Relaxed structures from a DFT study of Ru(CO) adsorbed on Ru(0001) precovered with 9.8 O per nm²

They can include metastable forms and reference structures, such as a clean host or a free molecule. Learned potentials proposed many of the starting structures, and made any amorphous part.

A slab (CO11Ru65), relaxed in rev-vdW-DF2 with the first 32 atoms held:
77
Lattice="10.8425 0 0 -5.4212 9.3898 0 0 0 25" pbc="T T F"
Ru 0 1.565 6
Ru 2.711 1.565 6
Ru 5.421 1.565 6
Ru 8.132 1.565 6
Ru -1.355 3.912 6
Ru 1.355 3.912 6
Ru 4.066 3.912 6
Ru 6.777 3.912 6
Ru -2.711 6.26 6
Ru 0 6.26 6
Ru 2.711 6.26 6
Ru 5.421 6.26 6
Ru -4.066 8.607 6
Ru -1.355 8.607 6
Ru 1.355 8.607 6
Ru 4.066 8.607 6
Ru 1.355 0.783 8.138
Ru 4.066 0.783 8.138
Ru 6.777 0.783 8.138
Ru 9.487 0.783 8.138
Ru 0 3.13 8.138
Ru 2.711 3.13 8.138
Ru 5.421 3.13 8.138
Ru 8.132 3.13 8.138
Ru -1.355 5.477 8.138
Ru 1.355 5.477 8.138
Ru 4.066 5.477 8.138
Ru 6.777 5.477 8.138
Ru -2.711 7.825 8.138
Ru 0 7.825 8.138
Ru 2.711 7.825 8.138
Ru 5.421 7.825 8.138
Ru 2.732 1.568 10.248
Ru 6.789 3.893 10.249
Ru 0.023 6.265 10.239
Ru 5.403 6.258 10.22
Ru -0.002 1.557 10.278
Ru 5.426 1.552 10.265
Ru 8.122 1.571 10.263
Ru -1.379 3.913 10.305
Ru 1.369 3.923 10.265
Ru 4.05 3.914 10.348
Ru 2.717 6.236 10.263
Ru -2.706 6.263 10.297
Ru -4.067 8.606 10.253
Ru -1.369 8.624 10.287
Ru 1.345 8.639 10.278
Ru 4.074 8.618 10.276
Ru 6.749 5.438 12.325
Ru 2.685 7.829 12.345
Ru -0.013 7.886 12.34
Ru 1.287 0.715 12.413
Ru 4.087 0.745 12.408
Ru 6.781 0.72 12.437
Ru 9.582 0.737 12.416
Ru 2.689 3.134 12.442
Ru 5.408 3.149 12.45
Ru -0.003 3.15 12.354
Ru -1.395 5.458 12.406
Ru 4.054 5.474 12.427
Ru 5.432 7.93 12.404
Ru 8.187 3.167 12.473
Ru 1.392 5.462 12.472
Ru -2.693 7.808 12.469
O 2.693 1.496 13.609
O 8.209 1.514 13.621
O 5.458 6.305 13.582
O -0.031 6.365 13.565
O 5.42 1.555 13.653
O 1.269 3.837 13.689
O 2.741 6.377 13.668
O 6.947 4.075 13.829
O -5.404 9.379 13.816
O -2.613 7.439 14.344
Ru -2.7 5.588 14.561
C -1.511 5.333 15.994
O -0.741 5.146 16.834

A slab (CO11Ru65), relaxed in rev-vdW-DF2 with the first 32 atoms held:
77
Lattice="10.8425 0 0 -5.4212 9.3898 0 0 0 25" pbc="T T F"
Ru 0 1.565 6
Ru 2.711 1.565 6
Ru 5.421 1.565 6
Ru 8.132 1.565 6
Ru -1.355 3.912 6
Ru 1.355 3.912 6
Ru 4.066 3.912 6
Ru 6.777 3.912 6
Ru -2.711 6.26 6
Ru 0 6.26 6
Ru 2.711 6.26 6
Ru 5.421 6.26 6
Ru -4.066 8.607 6
Ru -1.355 8.607 6
Ru 1.355 8.607 6
Ru 4.066 8.607 6
Ru 1.355 0.783 8.138
Ru 4.066 0.783 8.138
Ru 6.777 0.783 8.138
Ru 9.487 0.783 8.138
Ru 0 3.13 8.138
Ru 2.711 3.13 8.138
Ru 5.421 3.13 8.138
Ru 8.132 3.13 8.138
Ru -1.355 5.477 8.138
Ru 1.355 5.477 8.138
Ru 4.066 5.477 8.138
Ru 6.777 5.477 8.138
Ru -2.711 7.825 8.138
Ru 0 7.825 8.138
Ru 2.711 7.825 8.138
Ru 5.421 7.825 8.138
Ru 2.698 6.274 10.248
Ru -4.063 8.586 10.248
Ru 5.417 1.545 10.254
Ru 8.123 1.546 10.253
Ru 0.005 1.577 10.306
Ru 2.728 1.56 10.264
Ru -1.349 3.909 10.251
Ru 1.353 3.933 10.251
Ru 4.061 3.915 10.297
Ru 6.769 3.922 10.263
Ru -2.707 6.275 10.258
Ru 0.022 6.254 10.299
Ru 5.43 6.264 10.286
Ru -1.361 8.613 10.268
Ru 1.365 8.6 10.262
Ru 4.055 8.601 10.273
Ru 8.143 3.053 12.296
Ru 1.36 0.801 12.431
Ru 6.788 0.812 12.411
Ru 9.482 0.846 12.379
Ru -0.064 3.103 12.429
Ru 2.684 3.111 12.403
Ru 5.43 3.219 12.431
Ru 4.174 5.432 12.437
Ru -1.392 5.487 12.363
Ru 1.359 5.492 12.414
Ru -2.721 7.814 12.39
Ru -0.013 7.778 12.428
Ru 5.461 7.84 12.408
Ru 4.065 0.821 12.515
Ru 6.765 5.411 12.526
Ru 2.709 7.816 12.462
O 1.3 3.91 13.623
O 2.777 6.193 13.645
O 4.107 8.695 13.61
O 2.665 1.623 13.713
O 5.498 1.674 13.664
O -1.358 8.501 13.659
O -4.063 8.584 13.658
O 1.34 8.618 13.652
O 5.426 4.685 13.832
O -2.569 5.513 13.983
Ru -1.753 3.748 14.387
C -0.895 2.244 15.199
O -0.368 1.438 15.837

A slab (CO11Ru65), relaxed in rev-vdW-DF2 with the first 32 atoms held:
77
Lattice="10.8425 0 0 -5.4212 9.3898 0 0 0 25" pbc="T T F"
Ru 0 1.565 6
Ru 2.711 1.565 6
Ru 5.421 1.565 6
Ru 8.132 1.565 6
Ru -1.355 3.912 6
Ru 1.355 3.912 6
Ru 4.066 3.912 6
Ru 6.777 3.912 6
Ru -2.711 6.26 6
Ru 0 6.26 6
Ru 2.711 6.26 6
Ru 5.421 6.26 6
Ru -4.066 8.607 6
Ru -1.355 8.607 6
Ru 1.355 8.607 6
Ru 4.066 8.607 6
Ru 1.355 0.783 8.138
Ru 4.066 0.783 8.138
Ru 6.777 0.783 8.138
Ru 9.487 0.783 8.138
Ru 0 3.13 8.138
Ru 2.711 3.13 8.138
Ru 5.421 3.13 8.138
Ru 8.132 3.13 8.138
Ru -1.355 5.477 8.138
Ru 1.355 5.477 8.138
Ru 4.066 5.477 8.138
Ru 6.777 5.477 8.138
Ru -2.711 7.825 8.138
Ru 0 7.825 8.138
Ru 2.711 7.825 8.138
Ru 5.421 7.825 8.138
Ru -0.001 6.252 10.23
Ru 2.706 6.275 10.247
Ru 4.065 8.6 10.244
Ru -0.007 1.551 10.263
Ru 2.712 1.557 10.309
Ru 5.415 1.592 10.267
Ru 8.146 1.568 10.28
Ru -1.378 3.93 10.262
Ru 1.373 3.93 10.257
Ru 4.077 3.896 10.267
Ru 6.758 3.911 10.26
Ru -2.72 6.272 10.265
Ru 5.425 6.26 10.335
Ru -4.065 8.601 10.264
Ru -1.376 8.606 10.259
Ru 1.371 8.591 10.296
Ru 6.77 0.744 12.345
Ru 0.045 3.203 12.274
Ru 1.388 0.829 12.443
Ru 4.071 0.766 12.406
Ru 2.635 3.095 12.422
Ru -1.318 5.454 12.419
Ru 1.315 5.48 12.395
Ru 4.071 5.472 12.405
Ru 6.778 5.465 12.419
Ru 0.027 7.813 12.43
Ru 5.416 7.812 12.44
Ru 2.714 7.891 12.404
Ru 9.416 0.823 12.48
Ru 5.421 3.129 12.475
Ru 8.239 3.08 12.468
Ru -2.742 7.841 12.478
O 5.479 1.492 13.632
O 3.967 3.892 13.644
O 6.835 3.904 13.643
O -2.715 6.208 13.65
O 2.702 6.281 13.597
O 0.015 6.225 13.695
O -1.328 8.632 13.661
O 4.06 8.603 13.687
O -4.101 8.661 13.681
O 9.014 2.001 14.069
Ru 0.129 2.105 14.378
C 1.869 2.057 15.176
O 2.819 1.96 15.827

A slab (CO11Ru65), relaxed in rev-vdW-DF2 with the first 32 atoms held:
77
Lattice="10.8425 0 0 -5.4212 9.3898 0 0 0 25" pbc="T T F"
Ru 0 1.565 6
Ru 2.711 1.565 6
Ru 5.421 1.565 6
Ru 8.132 1.565 6
Ru -1.355 3.912 6
Ru 1.355 3.912 6
Ru 4.066 3.912 6
Ru 6.777 3.912 6
Ru -2.711 6.26 6
Ru 0 6.26 6
Ru 2.711 6.26 6
Ru 5.421 6.26 6
Ru -4.066 8.607 6
Ru -1.355 8.607 6
Ru 1.355 8.607 6
Ru 4.066 8.607 6
Ru 1.355 0.783 8.138
Ru 4.066 0.783 8.138
Ru 6.777 0.783 8.138
Ru 9.487 0.783 8.138
Ru 0 3.13 8.138
Ru 2.711 3.13 8.138
Ru 5.421 3.13 8.138
Ru 8.132 3.13 8.138
Ru -1.355 5.477 8.138
Ru 1.355 5.477 8.138
Ru 4.066 5.477 8.138
Ru 6.777 5.477 8.138
Ru -2.711 7.825 8.138
Ru 0 7.825 8.138
Ru 2.711 7.825 8.138
Ru 5.421 7.825 8.138
Ru 2.72 1.565 10.245
Ru 1.365 3.934 10.235
Ru -0.007 1.536 10.271
Ru 5.418 1.547 10.251
Ru 8.121 1.561 10.283
Ru -1.362 3.929 10.252
Ru 4.077 3.917 10.268
Ru 6.78 3.927 10.271
Ru -2.704 6.278 10.253
Ru -0.011 6.252 10.314
Ru 2.688 6.272 10.267
Ru 5.417 6.268 10.292
Ru -4.041 8.596 10.264
Ru -1.39 8.615 10.287
Ru 1.387 8.601 10.266
Ru 4.036 8.59 10.261
Ru 0.072 3.133 12.268
Ru 2.674 3.104 12.324
Ru 1.352 0.834 12.416
Ru 6.759 0.811 12.385
Ru 8.171 3.079 12.396
Ru 5.459 3.23 12.425
Ru 1.321 5.412 12.398
Ru 4.145 5.404 12.426
Ru 6.682 5.429 12.425
Ru -1.317 5.468 12.438
Ru -0.018 7.819 12.422
Ru 5.409 7.877 12.403
Ru 4.044 0.814 12.528
Ru 9.472 0.882 12.471
Ru -2.72 7.8 12.478
Ru 2.706 7.828 12.47
O 2.697 6.128 13.606
O -2.746 6.158 13.635
O 1.331 8.619 13.645
O 2.632 1.716 13.71
O 5.487 1.678 13.653
O -1.341 8.55 13.7
O -4.111 8.64 13.656
O 4.087 8.656 13.653
O 5.425 4.682 13.828
O 8.804 2.125 14.041
Ru -0.926 3.718 14.364
C -0.096 5.255 15.159
O 0.284 6.128 15.814

A slab (CO11Ru65), relaxed in rev-vdW-DF2 with the first 32 atoms held:
77
Lattice="10.8425 0 0 -5.4212 9.3898 0 0 0 25" pbc="T T F"
Ru 0 1.565 6
Ru 2.711 1.565 6
Ru 5.421 1.565 6
Ru 8.132 1.565 6
Ru -1.355 3.912 6
Ru 1.355 3.912 6
Ru 4.066 3.912 6
Ru 6.777 3.912 6
Ru -2.711 6.26 6
Ru 0 6.26 6
Ru 2.711 6.26 6
Ru 5.421 6.26 6
Ru -4.066 8.607 6
Ru -1.355 8.607 6
Ru 1.355 8.607 6
Ru 4.066 8.607 6
Ru 1.355 0.783 8.138
Ru 4.066 0.783 8.138
Ru 6.777 0.783 8.138
Ru 9.487 0.783 8.138
Ru 0 3.13 8.138
Ru 2.711 3.13 8.138
Ru 5.421 3.13 8.138
Ru 8.132 3.13 8.138
Ru -1.355 5.477 8.138
Ru 1.355 5.477 8.138
Ru 4.066 5.477 8.138
Ru 6.777 5.477 8.138
Ru -2.711 7.825 8.138
Ru 0 7.825 8.138
Ru 2.711 7.825 8.138
Ru 5.421 7.825 8.138
Ru 2.713 1.578 10.232
Ru 5.422 6.234 10.232
Ru -1.338 8.588 10.249
Ru 5.436 1.548 10.268
Ru 0.013 1.571 10.302
Ru 8.099 1.564 10.254
Ru -1.372 3.912 10.257
Ru 1.368 3.908 10.258
Ru 4.043 3.935 10.296
Ru 6.811 3.926 10.266
Ru 2.714 6.248 10.274
Ru -2.719 6.252 10.252
Ru 0.002 6.254 10.28
Ru -4.075 8.617 10.268
Ru 1.348 8.637 10.253
Ru 4.051 8.604 10.29
Ru 4.033 0.708 12.29
Ru 5.421 3.188 12.332
Ru -2.684 7.831 12.338
Ru 1.284 0.7 12.446
Ru 9.588 0.73 12.434
Ru 0.019 3.131 12.427
Ru 8.14 3.125 12.404
Ru 4.071 5.484 12.421
Ru 6.754 5.454 12.425
Ru 2.687 7.846 12.432
Ru -0.023 7.871 12.418
Ru 5.416 7.917 12.434
Ru 6.669 0.833 12.547
Ru 2.75 3.119 12.471
Ru 1.393 5.444 12.488
Ru -1.397 5.479 12.467
O 8.198 1.532 13.615
O -0.025 6.308 13.63
O 5.422 6.284 13.628
O -2.768 6.358 13.648
O 1.383 3.828 13.703
O -1.375 3.863 13.668
O 2.77 6.283 13.678
O 1.33 8.626 13.697
O 2.897 1.488 13.753
O -5.4 9.376 13.836
Ru 4.79 2.071 14.393
C 6.286 2.754 15.301
O 7.142 3.195 15.939
